Relaxed crystal structures

Ca3Y2Si3O12 (Ia-3d), relaxed in r2SCAN:
{"group": "Ia-3d", "cell": {"a": 12.547}, "sites": [["Ca", "24c", 0.125, 0, 0.25], ["Y", "16a", 0, 0, 0], ["Si", "24d", 0.375, 0, 0.25], ["O", "96h", 0.0415, 0.0542, 0.6642]]}

YOF (P21/c), relaxed in r2SCAN:
{"group": "P2_1/c", "cell": {"a": 5.607, "b": 5.502, "c": 5.596, "beta": 99.71}, "sites": [["Y", "4e", 0.3047, 0.0245, 0.2137], ["O", "4e", 0.464, 0.7522, 0.49], ["F", "4e", 0.0532, 0.3132, 0.3578]]}

Ca3Y2Si3O12 (I41/acd), relaxed in r2SCAN:
{"group": "I4_1/acd", "origin": 2, "cell": {"a": 12.366, "c": 12.57}, "sites": [["Ca", "8b", 0, 0.25, 0.125], ["Ca", "16c", 0, 0, 0], ["Y", "16e", 0.1201, 0, 0.25], ["Si", "8a", 0, 0.25, 0.375], ["Si", "16e", 0.3726, 0, 0.25], ["O", "32g", 0.0416, 0.0553, 0.6665], ["O", "32g", 0.6676, 0.0355, 0.0585], ["O", "32g", 0.0646, 0.6684, 0.0426]]}

Y2Be2SiO7 (P21), relaxed in r2SCAN:
{"group": "P2_1", "cell": {"a": 7.33, "b": 7.302, "c": 4.788, "beta": 88.71}, "sites": [["Y", "2a", 0.1066, 0.162, 0.4963], ["Y", "2a", 0.4408, 0.8347, 0.5293], ["Be", "2a", 0.7476, -0.0094, 0.0032], ["Si", "2a", 0.8908, 0.3457, 0.9484], ["Be", "2a", 0.6008, 0.6362, 0.9576], ["O", "2a", 0.7345, 0.4755, 0.8197], ["O", "2a", 0.8878, 0.354, 0.2854], ["O", "2a", 0.6157, 0.6328, 0.2911], ["O", "2a", 0.8593, 0.1464, 0.8097], ["O", "2a", 0.0791, 0.418, 0.7915], ["O", "2a", 0.6861, 0.8228, 0.8023], ["O", "2a", 0.4092, 0.5873, 0.8108]]}

Y2Be2SiO7 (P21), relaxed in r2SCAN:
{"group": "P2_1", "cell": {"a": 7.302, "b": 7.286, "c": 9.553, "beta": 89.37}, "sites": [["Y", "2a", 0.1039, 0.16, 0.2592], ["Y", "2a", 0.4279, 0.8409, 0.2511], ["Y", "2a", 0.0938, 0.1603, 0.7434], ["Y", "2a", 0.4242, 0.8328, 0.7631], ["Be", "2a", 0.7398, 0.9877, 0], ["Si", "2a", 0.8977, 0.3475, 0.9754], ["Be", "2a", 0.6044, 0.6418, 0.9783], ["O", "2a", 0.7476, 0.4883, 0.9132], ["O", "2a", 0.8939, 0.3524, 0.144], ["O", "2a", 0.6138, 0.6369, 0.1466], ["O", "2a", 0.8456, 0.152, 0.9043], ["O", "2a", 0.0881, 0.4104, 0.8993], ["O", "2a", 0.6768, 0.8269, 0.8961], ["O", "2a", 0.415, 0.5773, 0.9009], ["Si", "2a", 0.7548, 0.0008, 0.5008], ["Be", "2a", 0.8807, 0.3599, 0.4792], ["Be", "2a", 0.61, 0.6298, 0.4782], ["O", "2a", 0.7422, 0.4901, 0.4062], ["O", "2a", 0.8864, 0.3595, 0.6453], ["O", "2a", 0.6089, 0.6359, 0.6429], ["O", "2a", 0.8415, 0.1589, 0.4007], ["O", "2a", 0.0846, 0.4209, 0.3985], ["O", "2a", 0.6766, 0.8343, 0.403], ["O", "2a", 0.4098, 0.5849, 0.4027]]}

Y2Be2SiO7 (P21), relaxed in r2SCAN:
{"group": "P2_1", "cell": {"a": 14.615, "b": 7.294, "c": 4.776, "beta": 89.43}, "sites": [["Y", "2a", 0.0585, 0.1807, 0.5024], ["Y", "2a", 0.7073, 0.8509, 0.509], ["Y", "2a", 0.5434, 0.161, 0.5017], ["Y", "2a", 0.2143, 0.8319, 0.5239], ["Be", "2a", 0.8711, 1.0008, -0.0056], ["Si", "2a", 0.9462, 0.3574, 0.9489], ["Be", "2a", 0.8028, 0.6514, 0.9552], ["O", "2a", 0.8693, 0.492, 0.8191], ["O", "2a", 0.945, 0.3655, 0.2864], ["O", "2a", 0.8045, 0.6415, 0.2868], ["O", "2a", 0.9261, 0.1613, 0.8016], ["O", "2a", 0.0418, 0.4262, 0.8021], ["O", "2a", 0.8381, 0.835, 0.7944], ["O", "2a", 0.7054, 0.5867, 0.8007], ["Si", "2a", 0.3771, 0.0044, 0.004], ["Be", "2a", 0.4425, 0.3666, 0.9584], ["Be", "2a", 0.3032, 0.6347, 0.9605], ["O", "2a", 0.3737, 0.5011, 0.8181], ["O", "2a", 0.4448, 0.3624, 0.2898], ["O", "2a", 0.3068, 0.6456, 0.2937], ["O", "2a", 0.4174, 0.1658, 0.8034], ["O", "2a", 0.5429, 0.4245, 0.795], ["O", "2a", 0.3383, 0.8412, 0.8045], ["O", "2a", 0.2054, 0.5937, 0.812]]}

Y2Be2SiO7 (P21), relaxed in r2SCAN:
{"group": "P2_1", "cell": {"a": 21.901, "b": 7.291, "c": 4.769, "beta": 89.62}, "sites": [["Y", "2a", 0.0391, 0.1807, 0.503], ["Y", "2a", 0.1954, 0.3508, 0.4945], ["Y", "2a", 0.3047, 0.6607, 0.5021], ["Y", "2a", 0.143, 0.8316, 0.5255], ["Y", "2a", 0.3638, 0.1638, 0.5102], ["Y", "2a", 0.4699, 0.8459, 0.5084], ["Be", "2a", 0.0861, 0.5007, 0.007], ["Be", "2a", 0.1317, 0.1514, 0.0468], ["Be", "2a", 0.2957, 0.3671, 0.9641], ["Be", "2a", 0.2024, 0.6346, 0.9633], ["Be", "2a", 0.3717, 0.8671, 0.0459], ["Be", "2a", 0.4623, 0.1415, 0.0416], ["Si", "2a", 0.036, 0.8574, 0.0516], ["Si", "2a", 0.2518, 0.0042, 0.0073], ["Si", "2a", 0.4169, 0.5049, 0.0018], ["O", "2a", 0.0873, 0.9919, 0.1819], ["O", "2a", 0.0367, 0.8655, 0.7136], ["O", "2a", 0.1306, 0.1415, 0.7149], ["O", "2a", 0.0494, 0.6612, 0.1992], ["O", "2a", 0.0278, 0.4263, 0.8025], ["O", "2a", 0.1081, 0.3349, 0.2075], ["O", "2a", 0.1968, 0.087, 0.202], ["O", "2a", 0.2496, 0.5011, 0.8225], ["O", "2a", 0.2974, 0.3633, 0.2958], ["O", "2a", 0.2047, 0.6451, 0.2967], ["O", "2a", 0.2791, 0.1659, 0.8085], ["O", "2a", 0.3049, 0.9222, 0.2085], ["O", "2a", 0.2256, 0.8414, 0.8068], ["O", "2a", 0.1372, 0.593, 0.8136], ["O", "2a", 0.4169, 0.0045, 0.1849], ["O", "2a", 0.3703, 0.8621, 0.7144], ["O", "2a", 0.4638, 0.1464, 0.7101], ["O", "2a", 0.3902, 0.667, 0.2033], ["O", "2a", 0.3627, 0.4255, 0.8036], ["O", "2a", 0.4438, 0.342, 0.1996], ["O", "2a", 0.471, 0.5861, 0.8016]]}

Y2Be2SiO7 (C2/c), relaxed in r2SCAN:
{"group": "C2/c", "cell": {"a": 7.508, "b": 9.57, "c": 7.618, "beta": 113.81}, "sites": [["Y", "8f", 0.2255, 0.0363, 0.9865], ["Si", "4e", 0, 0.2605, 0.25], ["Be", "8f", 0.8958, 0.2809, 0.8636], ["O", "4e", 0, 0.3573, 0.75], ["O", "8f", 0.6777, 0.3458, 0.7776], ["O", "8f", 0.9833, 0.3621, 0.0739], ["O", "8f", 0.9007, 0.1132, 0.8688]]}

La2Be2SiO7 (C2/c), relaxed in r2SCAN:
{"group": "C2/c", "cell": {"a": 7.789, "b": 9.89, "c": 7.776, "beta": 113.03}, "sites": [["La", "8f", 0.2266, 0.0451, 0.982], ["Si", "4e", 0, 0.2596, 0.25], ["Be", "8f", 0.8895, 0.2769, 0.8626], ["O", "4e", 0, 0.3431, 0.75], ["O", "8f", 0.6754, 0.3389, 0.7715], ["O", "8f", 0.9721, 0.3551, 0.0706], ["O", "8f", 0.8932, 0.1139, 0.8672]]}
